Relaxed structures from a DFT study of an adlayer of C6H6 on Ru(10-15)

They can include metastable forms and reference structures, such as a clean host or a free molecule. Learned potentials proposed many of the starting structures, and made any amorphous part.

A slab (C6H6Ru100), relaxed in rev-vdW-DF2 with the first 50 atoms held:
112
Lattice="14.2115 0 0 -6.4626 11.9131 0 0 0 25" pbc="T T F"
Ru 7.378 0.919 6
Ru 6.086 3.301 6
Ru 4.793 5.684 6
Ru 3.501 8.067 6
Ru 2.208 10.449 6
Ru 0.273 0.148 6.134
Ru -1.02 2.53 6.134
Ru -2.312 4.913 6.134
Ru -3.605 7.296 6.134
Ru -4.897 9.678 6.134
Ru 4.793 1.058 6.803
Ru 3.501 3.441 6.803
Ru 2.208 5.824 6.803
Ru 0.916 8.206 6.803
Ru -0.377 10.589 6.803
Ru 11.899 0.287 6.937
Ru 10.607 2.67 6.937
Ru 9.314 5.053 6.937
Ru 8.022 7.435 6.937
Ru 6.729 9.818 6.937
Ru 2.208 1.198 7.607
Ru 0.916 3.581 7.607
Ru -0.377 5.963 7.607
Ru -1.669 8.346 7.607
Ru -2.962 10.729 7.607
Ru 9.314 0.427 7.741
Ru 8.022 2.81 7.741
Ru 6.729 5.192 7.741
Ru 5.437 7.575 7.741
Ru 4.144 9.957 7.741
Ru -0.377 1.338 8.411
Ru -1.669 3.72 8.411
Ru -2.962 6.103 8.411
Ru -4.254 8.485 8.411
Ru -5.547 10.868 8.411
Ru 6.729 0.567 8.544
Ru 5.437 2.949 8.544
Ru 4.144 5.332 8.544
Ru 2.852 7.714 8.544
Ru 1.559 10.097 8.544
Ru 11.25 1.477 9.214
Ru 9.957 3.86 9.214
Ru 8.665 6.242 9.214
Ru 7.372 8.625 9.214
Ru 6.08 11.008 9.214
Ru 4.144 0.706 9.348
Ru 2.852 3.089 9.348
Ru 1.559 5.471 9.348
Ru 0.267 7.854 9.348
Ru -1.026 10.237 9.348
Ru 8.676 1.623 10.013
Ru 7.383 4.005 10.014
Ru 6.089 6.384 10.012
Ru 4.789 8.766 10.003
Ru 3.501 11.155 10.012
Ru 1.569 0.85 10.123
Ru 0.279 3.233 10.122
Ru -1.012 5.617 10.109
Ru -2.307 8 10.122
Ru -3.601 10.38 10.124
Ru 6.077 1.757 10.797
Ru 4.787 4.143 10.797
Ru 3.493 6.524 10.797
Ru 2.202 8.904 10.797
Ru 0.912 11.287 10.797
Ru 13.178 0.972 10.949
Ru 11.874 3.364 10.938
Ru 10.587 5.737 10.937
Ru 9.294 8.135 10.949
Ru 8.014 10.515 10.925
Ru 3.475 1.888 11.649
Ru 2.183 4.272 11.648
Ru -0.4 9.032 11.647
Ru -1.693 11.416 11.649
Ru 10.589 1.117 11.738
Ru 8.003 5.884 11.737
Ru 0.894 6.653 11.652
Ru 6.7 8.251 11.72
Ru 5.4 10.647 11.719
Ru 9.291 3.498 11.751
Ru 0.876 2.06 12.328
Ru -0.421 4.407 12.329
Ru -1.708 6.778 12.329
Ru -2.966 9.147 12.327
Ru -4.267 11.565 12.323
Ru 7.969 1.24 12.473
Ru 6.675 3.624 12.473
Ru 5.383 6.008 12.472
Ru 4.087 8.386 12.472
Ru 2.799 10.77 12.472
Ru 12.581 2.232 13.082
Ru 11.292 4.584 13.089
Ru 10.024 6.948 13.082
Ru 8.714 9.343 13.146
Ru 7.411 11.74 13.145
Ru 5.485 1.432 13.236
Ru 4.191 3.811 13.234
Ru 2.904 6.196 13.237
Ru 1.608 8.585 13.237
Ru 0.31 10.964 13.234
C 7.261 9.247 14.931
H 5.45 10.479 14.917
C 6.541 10.51 14.921
H 6.678 8.324 14.95
C -4.855 10.445 15.103
C -5.581 11.716 15.108
H 1.448 0.714 15.308
C 8.641 9.225 15.296
H -3.779 10.471 15.286
C 7.214 11.713 15.29
H 13.143 0.663 15.693
H 9.121 8.334 15.705

A slab (C6H6Ru100), relaxed in rev-vdW-DF2 with the first 50 atoms held:
112
Lattice="14.2115 0 0 -6.4626 11.9131 0 0 0 25" pbc="T T F"
Ru 7.378 0.919 6
Ru 6.086 3.301 6
Ru 4.793 5.684 6
Ru 3.501 8.067 6
Ru 2.208 10.449 6
Ru 0.273 0.148 6.134
Ru -1.02 2.53 6.134
Ru -2.312 4.913 6.134
Ru -3.605 7.296 6.134
Ru -4.897 9.678 6.134
Ru 4.793 1.058 6.803
Ru 3.501 3.441 6.803
Ru 2.208 5.824 6.803
Ru 0.916 8.206 6.803
Ru -0.377 10.589 6.803
Ru 11.899 0.287 6.937
Ru 10.607 2.67 6.937
Ru 9.314 5.053 6.937
Ru 8.022 7.435 6.937
Ru 6.729 9.818 6.937
Ru 2.208 1.198 7.607
Ru 0.916 3.581 7.607
Ru -0.377 5.963 7.607
Ru -1.669 8.346 7.607
Ru -2.962 10.729 7.607
Ru 9.314 0.427 7.741
Ru 8.022 2.81 7.741
Ru 6.729 5.192 7.741
Ru 5.437 7.575 7.741
Ru 4.144 9.957 7.741
Ru -0.377 1.338 8.411
Ru -1.669 3.72 8.411
Ru -2.962 6.103 8.411
Ru -4.254 8.485 8.411
Ru -5.547 10.868 8.411
Ru 6.729 0.567 8.544
Ru 5.437 2.949 8.544
Ru 4.144 5.332 8.544
Ru 2.852 7.714 8.544
Ru 1.559 10.097 8.544
Ru 11.25 1.477 9.214
Ru 9.957 3.86 9.214
Ru 8.665 6.242 9.214
Ru 7.372 8.625 9.214
Ru 6.08 11.008 9.214
Ru 4.144 0.706 9.348
Ru 2.852 3.089 9.348
Ru 1.559 5.471 9.348
Ru 0.267 7.854 9.348
Ru -1.026 10.237 9.348
Ru 8.675 1.623 10.013
Ru 7.383 4.005 10.014
Ru 6.089 6.384 10.012
Ru 4.788 8.766 10.003
Ru 3.5 11.155 10.011
Ru 1.568 0.849 10.123
Ru 0.278 3.232 10.122
Ru -1.012 5.617 10.109
Ru -2.307 8 10.122
Ru -3.601 10.379 10.124
Ru 6.077 1.757 10.797
Ru 4.787 4.143 10.797
Ru 3.492 6.524 10.797
Ru 2.201 8.904 10.797
Ru 0.912 11.288 10.797
Ru 13.177 0.972 10.95
Ru 11.874 3.364 10.938
Ru 10.587 5.737 10.937
Ru 9.294 8.135 10.948
Ru 8.014 10.515 10.925
Ru 3.475 1.889 11.649
Ru 2.182 4.271 11.648
Ru -0.4 9.032 11.647
Ru -1.694 11.416 11.649
Ru 10.589 1.117 11.738
Ru 8.002 5.884 11.737
Ru 0.894 6.653 11.651
Ru 6.699 8.251 11.718
Ru 5.4 10.648 11.718
Ru 9.291 3.498 11.751
Ru 0.876 2.058 12.329
Ru -0.422 4.407 12.329
Ru -1.708 6.779 12.329
Ru -2.969 9.148 12.328
Ru -4.268 11.565 12.323
Ru 7.968 1.24 12.473
Ru 6.675 3.624 12.473
Ru 5.382 6.008 12.472
Ru 4.086 8.386 12.471
Ru 2.799 10.77 12.472
Ru 12.581 2.232 13.082
Ru 11.291 4.584 13.089
Ru 10.022 6.948 13.082
Ru 8.711 9.341 13.147
Ru 7.409 11.738 13.146
Ru 5.484 1.432 13.236
Ru 4.19 3.811 13.234
Ru 2.903 6.196 13.237
Ru 1.608 8.585 13.237
Ru 0.309 10.964 13.234
H 6.545 8.374 14.876
C 7.168 9.27 14.897
H 5.41 10.578 14.911
C 6.502 10.563 14.908
C -4.897 10.36 15.129
C -5.566 11.662 15.122
H 1.503 0.636 15.319
C 8.537 9.174 15.288
H -3.827 10.336 15.347
C 7.231 11.729 15.293
H 13.201 0.701 15.7
H 8.962 8.254 15.691

A slab (C6H6Ru100), relaxed in rev-vdW-DF2 with the first 50 atoms held:
112
Lattice="14.2115 0 0 -6.4626 11.9131 0 0 0 25" pbc="T T F"
Ru 7.378 0.919 6
Ru 6.086 3.301 6
Ru 4.793 5.684 6
Ru 3.501 8.067 6
Ru 2.208 10.449 6
Ru 0.273 0.148 6.134
Ru -1.02 2.53 6.134
Ru -2.312 4.913 6.134
Ru -3.605 7.296 6.134
Ru -4.897 9.678 6.134
Ru 4.793 1.058 6.803
Ru 3.501 3.441 6.803
Ru 2.208 5.824 6.803
Ru 0.916 8.206 6.803
Ru -0.377 10.589 6.803
Ru 11.899 0.287 6.937
Ru 10.607 2.67 6.937
Ru 9.314 5.053 6.937
Ru 8.022 7.435 6.937
Ru 6.729 9.818 6.937
Ru 2.208 1.198 7.607
Ru 0.916 3.581 7.607
Ru -0.377 5.963 7.607
Ru -1.669 8.346 7.607
Ru -2.962 10.729 7.607
Ru 9.314 0.427 7.741
Ru 8.022 2.81 7.741
Ru 6.729 5.192 7.741
Ru 5.437 7.575 7.741
Ru 4.144 9.957 7.741
Ru -0.377 1.338 8.411
Ru -1.669 3.72 8.411
Ru -2.962 6.103 8.411
Ru -4.254 8.485 8.411
Ru -5.547 10.868 8.411
Ru 6.729 0.567 8.544
Ru 5.437 2.949 8.544
Ru 4.144 5.332 8.544
Ru 2.852 7.714 8.544
Ru 1.559 10.097 8.544
Ru 11.25 1.477 9.214
Ru 9.957 3.86 9.214
Ru 8.665 6.242 9.214
Ru 7.372 8.625 9.214
Ru 6.08 11.008 9.214
Ru 4.144 0.706 9.348
Ru 2.852 3.089 9.348
Ru 1.559 5.471 9.348
Ru 0.267 7.854 9.348
Ru -1.026 10.237 9.348
Ru 8.673 1.617 10.008
Ru 7.377 4.002 10
Ru 6.085 6.387 10.009
Ru 4.8 8.771 10.011
Ru 3.507 11.153 10.011
Ru 1.571 0.852 10.111
Ru 0.282 3.235 10.122
Ru -1.022 5.622 10.132
Ru -2.312 7.996 10.118
Ru -3.596 10.384 10.123
Ru 6.078 1.759 10.8
Ru 4.786 4.139 10.8
Ru 3.493 6.522 10.797
Ru 2.2 8.904 10.797
Ru 0.906 11.286 10.797
Ru 13.172 0.972 10.935
Ru 11.878 3.354 10.926
Ru 10.597 5.743 10.92
Ru 9.291 8.132 10.921
Ru 7.997 10.511 10.936
Ru 2.188 4.268 11.648
Ru -1.692 11.42 11.647
Ru 10.586 1.119 11.738
Ru 3.477 1.887 11.658
Ru 9.278 3.492 11.728
Ru 8 5.868 11.737
Ru 0.89 6.656 11.653
Ru 6.71 8.263 11.74
Ru -0.394 9.035 11.65
Ru 5.412 10.643 11.75
Ru 0.876 2.016 12.328
Ru -0.398 4.369 12.318
Ru -3.011 9.207 12.319
Ru -4.297 11.551 12.329
Ru -1.705 6.785 12.412
Ru 7.97 1.243 12.472
Ru 6.678 3.627 12.471
Ru 5.385 6.006 12.473
Ru 4.097 8.389 12.47
Ru 2.802 10.774 12.47
Ru 12.607 2.173 13.079
Ru 11.289 4.559 13.119
Ru 9.911 6.956 13.106
Ru 8.699 9.382 13.077
Ru 7.415 11.733 13.087
Ru 5.489 1.433 13.238
Ru 4.195 3.818 13.238
Ru 2.896 6.203 13.233
Ru 1.621 8.588 13.237
Ru 0.319 10.958 13.235
C -1.406 6.528 14.663
H -0.334 6.724 14.764
C -2.308 7.623 14.76
H -1.903 8.639 14.795
C -1.894 5.181 14.982
C -3.692 7.422 15.122
C 10.016 6.085 15.239
H -1.16 4.447 15.322
C 10.931 4.966 15.259
H -4.256 8.266 15.529
H 9 5.929 15.605
H 10.604 4.033 15.723

A slab (C6H6Ru100), relaxed in rev-vdW-DF2 with the first 50 atoms held:
112
Lattice="14.2115 0 0 -6.4626 11.9131 0 0 0 25" pbc="T T F"
Ru 7.378 0.919 6
Ru 6.086 3.301 6
Ru 4.793 5.684 6
Ru 3.501 8.067 6
Ru 2.208 10.449 6
Ru 0.273 0.148 6.134
Ru -1.02 2.53 6.134
Ru -2.312 4.913 6.134
Ru -3.605 7.296 6.134
Ru -4.897 9.678 6.134
Ru 4.793 1.058 6.803
Ru 3.501 3.441 6.803
Ru 2.208 5.824 6.803
Ru 0.916 8.206 6.803
Ru -0.377 10.589 6.803
Ru 11.899 0.287 6.937
Ru 10.607 2.67 6.937
Ru 9.314 5.053 6.937
Ru 8.022 7.435 6.937
Ru 6.729 9.818 6.937
Ru 2.208 1.198 7.607
Ru 0.916 3.581 7.607
Ru -0.377 5.963 7.607
Ru -1.669 8.346 7.607
Ru -2.962 10.729 7.607
Ru 9.314 0.427 7.741
Ru 8.022 2.81 7.741
Ru 6.729 5.192 7.741
Ru 5.437 7.575 7.741
Ru 4.144 9.957 7.741
Ru -0.377 1.338 8.411
Ru -1.669 3.72 8.411
Ru -2.962 6.103 8.411
Ru -4.254 8.485 8.411
Ru -5.547 10.868 8.411
Ru 6.729 0.567 8.544
Ru 5.437 2.949 8.544
Ru 4.144 5.332 8.544
Ru 2.852 7.714 8.544
Ru 1.559 10.097 8.544
Ru 11.25 1.477 9.214
Ru 9.957 3.86 9.214
Ru 8.665 6.242 9.214
Ru 7.372 8.625 9.214
Ru 6.08 11.008 9.214
Ru 4.144 0.706 9.348
Ru 2.852 3.089 9.348
Ru 1.559 5.471 9.348
Ru 0.267 7.854 9.348
Ru -1.026 10.237 9.348
Ru 8.67 1.62 10
Ru 7.377 4.007 10.008
Ru 6.091 6.389 10.011
Ru 4.799 8.772 10.011
Ru 3.503 11.151 10.01
Ru 1.575 0.852 10.124
Ru 0.275 3.227 10.118
Ru -1.013 5.61 10.128
Ru -2.304 8.001 10.123
Ru -3.599 10.382 10.111
Ru 6.08 1.756 10.8
Ru 4.783 4.139 10.798
Ru 3.492 6.524 10.797
Ru 2.2 8.905 10.798
Ru 0.908 11.289 10.799
Ru 13.179 0.977 10.924
Ru 11.88 3.368 10.916
Ru 10.581 5.745 10.929
Ru 9.289 8.129 10.934
Ru 8.002 10.503 10.935
Ru 3.48 1.886 11.648
Ru -0.4 9.038 11.649
Ru 10.575 1.123 11.741
Ru 9.277 3.493 11.727
Ru 2.188 4.275 11.65
Ru 8.003 5.88 11.738
Ru 0.894 6.652 11.652
Ru 5.415 10.649 11.738
Ru -1.693 11.418 11.657
Ru 6.703 8.263 11.751
Ru 0.906 1.988 12.326
Ru -1.731 6.817 12.323
Ru -3.006 9.168 12.329
Ru -4.296 11.546 12.33
Ru -0.416 4.404 12.384
Ru 7.974 1.242 12.47
Ru 6.678 3.624 12.472
Ru 5.388 6.007 12.471
Ru 4.095 8.394 12.47
Ru 2.799 10.775 12.473
Ru 12.544 2.135 13.11
Ru 11.281 4.601 13.118
Ru 9.983 7.002 13.08
Ru 8.707 9.349 13.088
Ru 7.435 11.7 13.077
Ru 5.487 1.436 13.237
Ru 4.19 3.821 13.235
Ru 2.914 6.205 13.237
Ru 1.61 8.576 13.234
Ru 0.319 10.965 13.237
C -0.383 4.622 14.621
H 0.917 2.884 14.839
C -0.126 3.22 14.791
H 0.457 5.313 14.751
C -1.728 5.116 14.943
C -1.159 2.31 15.193
C 11.7 2.782 15.229
H -1.823 6.163 15.239
C 11.431 4.202 15.258
H 10.909 2.099 15.544
H 13.32 1.337 15.614
H 10.515 4.556 15.738

A slab (C6H6Ru100), relaxed in rev-vdW-DF2 with the first 50 atoms held:
112
Lattice="14.2115 0 0 -6.4626 11.9131 0 0 0 25" pbc="T T F"
Ru 7.378 0.919 6
Ru 6.086 3.301 6
Ru 4.793 5.684 6
Ru 3.501 8.067 6
Ru 2.208 10.449 6
Ru 0.273 0.148 6.134
Ru -1.02 2.53 6.134
Ru -2.312 4.913 6.134
Ru -3.605 7.296 6.134
Ru -4.897 9.678 6.134
Ru 4.793 1.058 6.803
Ru 3.501 3.441 6.803
Ru 2.208 5.824 6.803
Ru 0.916 8.206 6.803
Ru -0.377 10.589 6.803
Ru 11.899 0.287 6.937
Ru 10.607 2.67 6.937
Ru 9.314 5.053 6.937
Ru 8.022 7.435 6.937
Ru 6.729 9.818 6.937
Ru 2.208 1.198 7.607
Ru 0.916 3.581 7.607
Ru -0.377 5.963 7.607
Ru -1.669 8.346 7.607
Ru -2.962 10.729 7.607
Ru 9.314 0.427 7.741
Ru 8.022 2.81 7.741
Ru 6.729 5.192 7.741
Ru 5.437 7.575 7.741
Ru 4.144 9.957 7.741
Ru -0.377 1.338 8.411
Ru -1.669 3.72 8.411
Ru -2.962 6.103 8.411
Ru -4.254 8.485 8.411
Ru -5.547 10.868 8.411
Ru 6.729 0.567 8.544
Ru 5.437 2.949 8.544
Ru 4.144 5.332 8.544
Ru 2.852 7.714 8.544
Ru 1.559 10.097 8.544
Ru 11.25 1.477 9.214
Ru 9.957 3.86 9.214
Ru 8.665 6.242 9.214
Ru 7.372 8.625 9.214
Ru 6.08 11.008 9.214
Ru 4.144 0.706 9.348
Ru 2.852 3.089 9.348
Ru 1.559 5.471 9.348
Ru 0.267 7.854 9.348
Ru -1.026 10.237 9.348
Ru 8.673 1.617 10.008
Ru 7.377 4.002 10
Ru 6.086 6.387 10.01
Ru 4.8 8.771 10.011
Ru 3.507 11.153 10.011
Ru 1.571 0.852 10.111
Ru 0.282 3.235 10.123
Ru -1.021 5.622 10.131
Ru -2.313 7.997 10.117
Ru -3.596 10.384 10.124
Ru 6.078 1.759 10.8
Ru 4.786 4.139 10.799
Ru 3.493 6.522 10.797
Ru 2.201 8.904 10.797
Ru 0.906 11.286 10.798
Ru 13.172 0.972 10.935
Ru 11.878 3.354 10.927
Ru 10.596 5.742 10.918
Ru 9.293 8.132 10.922
Ru 7.997 10.511 10.936
Ru 2.188 4.268 11.648
Ru -1.692 11.42 11.648
Ru 10.586 1.119 11.738
Ru 3.476 1.886 11.657
Ru 9.279 3.49 11.728
Ru 8 5.869 11.738
Ru 0.891 6.656 11.652
Ru 6.71 8.263 11.74
Ru -0.395 9.035 11.65
Ru 5.412 10.643 11.75
Ru 0.876 2.016 12.328
Ru -0.399 4.368 12.319
Ru -3.011 9.208 12.322
Ru -4.298 11.55 12.329
Ru -1.705 6.785 12.402
Ru 7.97 1.244 12.472
Ru 6.679 3.627 12.471
Ru 5.385 6.006 12.473
Ru 4.097 8.389 12.47
Ru 2.802 10.774 12.47
Ru 12.606 2.171 13.08
Ru 11.294 4.562 13.119
Ru 9.911 6.958 13.106
Ru 8.697 9.382 13.077
Ru 7.415 11.733 13.088
Ru 5.489 1.433 13.237
Ru 4.195 3.818 13.238
Ru 2.897 6.203 13.234
Ru 1.621 8.588 13.237
Ru 0.319 10.958 13.235
C -1.432 6.587 14.648
H -0.37 6.828 14.757
C -2.381 7.644 14.768
H -2.017 8.677 14.804
C -1.864 5.221 14.968
C -3.748 7.387 15.143
C 10.014 6.029 15.237
H -1.098 4.514 15.293
C 10.974 4.948 15.26
H 9.001 5.828 15.588
H -4.347 8.203 15.556
H 10.69 4.005 15.731

A slab (C12H12Ru100), relaxed in rev-vdW-DF2 with the first 50 atoms held:
124
Lattice="14.2115 0 0 -6.4626 11.9131 0 0 0 25" pbc="T T F"
Ru 7.378 0.919 6
Ru 6.086 3.301 6
Ru 4.793 5.684 6
Ru 3.501 8.067 6
Ru 2.208 10.449 6
Ru 0.273 0.148 6.134
Ru -1.02 2.53 6.134
Ru -2.312 4.913 6.134
Ru -3.605 7.296 6.134
Ru -4.897 9.678 6.134
Ru 4.793 1.058 6.803
Ru 3.501 3.441 6.803
Ru 2.208 5.824 6.803
Ru 0.916 8.206 6.803
Ru -0.377 10.589 6.803
Ru 11.899 0.287 6.937
Ru 10.607 2.67 6.937
Ru 9.314 5.053 6.937
Ru 8.022 7.435 6.937
Ru 6.729 9.818 6.937
Ru 2.208 1.198 7.607
Ru 0.916 3.581 7.607
Ru -0.377 5.963 7.607
Ru -1.669 8.346 7.607
Ru -2.962 10.729 7.607
Ru 9.314 0.427 7.741
Ru 8.022 2.81 7.741
Ru 6.729 5.192 7.741
Ru 5.437 7.575 7.741
Ru 4.144 9.957 7.741
Ru -0.377 1.338 8.411
Ru -1.669 3.72 8.411
Ru -2.962 6.103 8.411
Ru -4.254 8.485 8.411
Ru -5.547 10.868 8.411
Ru 6.729 0.567 8.544
Ru 5.437 2.949 8.544
Ru 4.144 5.332 8.544
Ru 2.852 7.714 8.544
Ru 1.559 10.097 8.544
Ru 11.25 1.477 9.214
Ru 9.957 3.86 9.214
Ru 8.665 6.242 9.214
Ru 7.372 8.625 9.214
Ru 6.08 11.008 9.214
Ru 4.144 0.706 9.348
Ru 2.852 3.089 9.348
Ru 1.559 5.471 9.348
Ru 0.267 7.854 9.348
Ru -1.026 10.237 9.348
Ru 8.672 1.623 10.004
Ru 7.38 4 9.996
Ru 6.083 6.386 10.014
Ru 4.794 8.768 10.031
Ru 3.504 11.154 10.016
Ru 1.571 0.853 10.108
Ru 0.282 3.233 10.122
Ru -1.025 5.617 10.122
Ru -2.309 7.99 10.127
Ru -3.595 10.382 10.121
Ru 6.081 1.76 10.795
Ru 4.789 4.139 10.792
Ru 3.494 6.523 10.777
Ru 2.201 8.906 10.779
Ru 0.907 11.288 10.79
Ru 13.174 0.974 10.934
Ru 11.884 3.358 10.919
Ru 10.602 5.753 10.924
Ru 9.29 8.13 10.922
Ru 7.998 10.513 10.933
Ru 2.177 4.263 11.643
Ru 0.874 6.65 11.619
Ru -0.403 9.026 11.647
Ru -1.69 11.418 11.649
Ru 10.587 1.12 11.74
Ru 3.476 1.889 11.661
Ru 9.282 3.503 11.732
Ru 7.993 5.87 11.729
Ru 6.719 8.265 11.726
Ru 5.418 10.652 11.738
Ru 0.875 2.013 12.331
Ru -0.392 4.376 12.315
Ru -3.019 9.201 12.317
Ru -4.292 11.555 12.322
Ru 7.976 1.246 12.467
Ru 6.685 3.628 12.465
Ru 5.405 5.989 12.457
Ru -1.7 6.785 12.451
Ru 2.797 10.802 12.455
Ru 4.129 8.406 12.562
Ru 12.606 2.174 13.076
Ru 11.245 4.528 13.11
Ru 9.942 6.968 13.114
Ru 8.699 9.389 13.076
Ru 7.419 11.731 13.086
Ru 5.493 1.437 13.232
Ru 4.203 3.773 13.223
Ru 0.286 10.992 13.221
Ru 2.868 6.098 13.281
Ru 1.523 8.625 13.287
C -1.329 6.11 14.735
C -1.953 7.381 14.718
C 4.693 7.88 14.735
C 4.024 9.136 14.74
H -0.239 6.052 14.783
H 5.785 7.87 14.783
H -1.335 8.28 14.784
H 4.625 10.047 14.793
C -3.376 7.497 15.037
C -2.098 4.916 15.063
C 3.977 6.664 15.116
C 2.617 9.217 15.123
C 10.697 5.018 15.246
C 10.059 6.314 15.253
C 2.578 6.736 15.391
C 1.897 8.012 15.391
H -3.735 8.458 15.412
H -1.556 4.05 15.452
H 4.564 5.828 15.502
H 2.25 10.167 15.514
H 10.145 4.166 15.65
H 9.058 6.397 15.683
H 2.091 5.892 15.888
H 0.926 8.073 15.892

A slab (C12H12Ru100), relaxed in rev-vdW-DF2 with the first 50 atoms held:
124
Lattice="14.2115 0 0 -6.4626 11.9131 0 0 0 25" pbc="T T F"
Ru 7.378 0.919 6
Ru 6.086 3.301 6
Ru 4.793 5.684 6
Ru 3.501 8.067 6
Ru 2.208 10.449 6
Ru 0.273 0.148 6.134
Ru -1.02 2.53 6.134
Ru -2.312 4.913 6.134
Ru -3.605 7.296 6.134
Ru -4.897 9.678 6.134
Ru 4.793 1.058 6.803
Ru 3.501 3.441 6.803
Ru 2.208 5.824 6.803
Ru 0.916 8.206 6.803
Ru -0.377 10.589 6.803
Ru 11.899 0.287 6.937
Ru 10.607 2.67 6.937
Ru 9.314 5.053 6.937
Ru 8.022 7.435 6.937
Ru 6.729 9.818 6.937
Ru 2.208 1.198 7.607
Ru 0.916 3.581 7.607
Ru -0.377 5.963 7.607
Ru -1.669 8.346 7.607
Ru -2.962 10.729 7.607
Ru 9.314 0.427 7.741
Ru 8.022 2.81 7.741
Ru 6.729 5.192 7.741
Ru 5.437 7.575 7.741
Ru 4.144 9.957 7.741
Ru -0.377 1.338 8.411
Ru -1.669 3.72 8.411
Ru -2.962 6.103 8.411
Ru -4.254 8.485 8.411
Ru -5.547 10.868 8.411
Ru 6.729 0.567 8.544
Ru 5.437 2.949 8.544
Ru 4.144 5.332 8.544
Ru 2.852 7.714 8.544
Ru 1.559 10.097 8.544
Ru 11.25 1.477 9.214
Ru 9.957 3.86 9.214
Ru 8.665 6.242 9.214
Ru 7.372 8.625 9.214
Ru 6.08 11.008 9.214
Ru 4.144 0.706 9.348
Ru 2.852 3.089 9.348
Ru 1.559 5.471 9.348
Ru 0.267 7.854 9.348
Ru -1.026 10.237 9.348
Ru 8.675 1.623 10.007
Ru 7.378 3.999 9.998
Ru 6.084 6.387 10.017
Ru 4.792 8.768 10.034
Ru 3.503 11.153 10.018
Ru 1.572 0.854 10.107
Ru 0.278 3.232 10.121
Ru -1.018 5.614 10.124
Ru -2.311 7.998 10.123
Ru -3.598 10.379 10.12
Ru 6.082 1.76 10.792
Ru 4.789 4.139 10.79
Ru 3.499 6.523 10.776
Ru 2.202 8.905 10.777
Ru 0.91 11.293 10.79
Ru 13.175 0.973 10.935
Ru 11.883 3.373 10.947
Ru 10.603 5.751 10.924
Ru 9.302 8.121 10.948
Ru 7.997 10.513 10.934
Ru 2.176 4.261 11.642
Ru 0.877 6.641 11.616
Ru -0.411 9.03 11.643
Ru -1.693 11.417 11.65
Ru 10.589 1.12 11.739
Ru 3.479 1.89 11.655
Ru 9.288 3.489 11.721
Ru 7.987 5.882 11.719
Ru 6.721 8.267 11.726
Ru 5.42 10.651 11.74
Ru 0.874 2.009 12.334
Ru -0.378 4.384 12.33
Ru -1.679 6.797 12.328
Ru -3.005 9.209 12.331
Ru -4.294 11.558 12.324
Ru 7.975 1.247 12.466
Ru 6.681 3.624 12.466
Ru 5.404 5.986 12.457
Ru 2.792 10.798 12.457
Ru 4.121 8.406 12.567
Ru 12.607 2.177 13.08
Ru 11.296 4.574 13.146
Ru 9.992 6.977 13.148
Ru 8.704 9.387 13.08
Ru 7.417 11.729 13.088
Ru 5.493 1.434 13.231
Ru 4.204 3.775 13.222
Ru 0.281 10.992 13.221
Ru 2.866 6.094 13.282
Ru 1.5 8.609 13.281
C 4.664 7.906 14.746
C 3.975 9.15 14.747
H 5.756 7.916 14.801
H 4.56 10.072 14.803
C 9.871 4.482 14.941
H 8.056 5.704 14.932
C 9.146 5.744 14.931
H 9.291 3.558 14.968
C -2.25 5.69 15.09
C 3.966 6.679 15.121
C -2.981 6.959 15.098
C 2.565 9.208 15.125
C 11.254 4.468 15.297
H -1.171 5.72 15.256
C 9.815 6.951 15.294
H -2.418 7.874 15.289
C 2.564 6.727 15.389
C 1.862 7.991 15.385
H 4.562 5.849 15.505
H 2.181 10.152 15.517
H 11.742 3.581 15.704
H 9.286 7.813 15.701
H 2.084 5.872 15.873
H 0.882 8.035 15.87
